Relaxed crystal structures

Gd3Sc2Al3O12 (P1), relaxed in r2SCAN:
{"group": "P1", "cell": {"a": 5.43, "b": 7.536, "c": 5.226, "alpha": 90.03, "beta": 90.49, "gamma": 90.53}, "sites": [["Sc", "1a", 0.052, 0.25, 0.487], ["Gd", "1a", 0.4331, 0.7352, 0.9809], ["Gd", "1a", 0.9334, 0.7328, 0.5108], ["Gd", "1a", 0.5402, 0.2431, 0.0124], ["Sc", "1a", -0.01, -0.0066, -0.0023], ["Al", "1a", 0.488, -0.0055, 0.5015], ["Al", "1a", -0.0125, 0.4846, -0.0046], ["Al", "1a", 0.4847, 0.485, 0.5008], ["O", "1a", 0.4366, 0.2419, 0.5866], ["O", "1a", 0.0059, 0.7242, 0.0835], ["O", "1a", 0.5168, 0.7328, 0.4075], ["O", "1a", 0.9609, 0.2523, 0.8729], ["O", "1a", 0.1952, 0.5335, 0.7045], ["O", "1a", 0.2725, 0.4353, 0.2108], ["O", "1a", 0.7927, 0.0552, 0.3261], ["O", "1a", 0.6736, 0.9445, 0.7921], ["O", "1a", 0.7893, 0.4301, 0.2998], ["O", "1a", 0.6892, 0.532, 0.7935], ["O", "1a", 0.2014, 0.9368, 0.6865], ["O", "1a", 0.3038, 0.0341, 0.208]]}
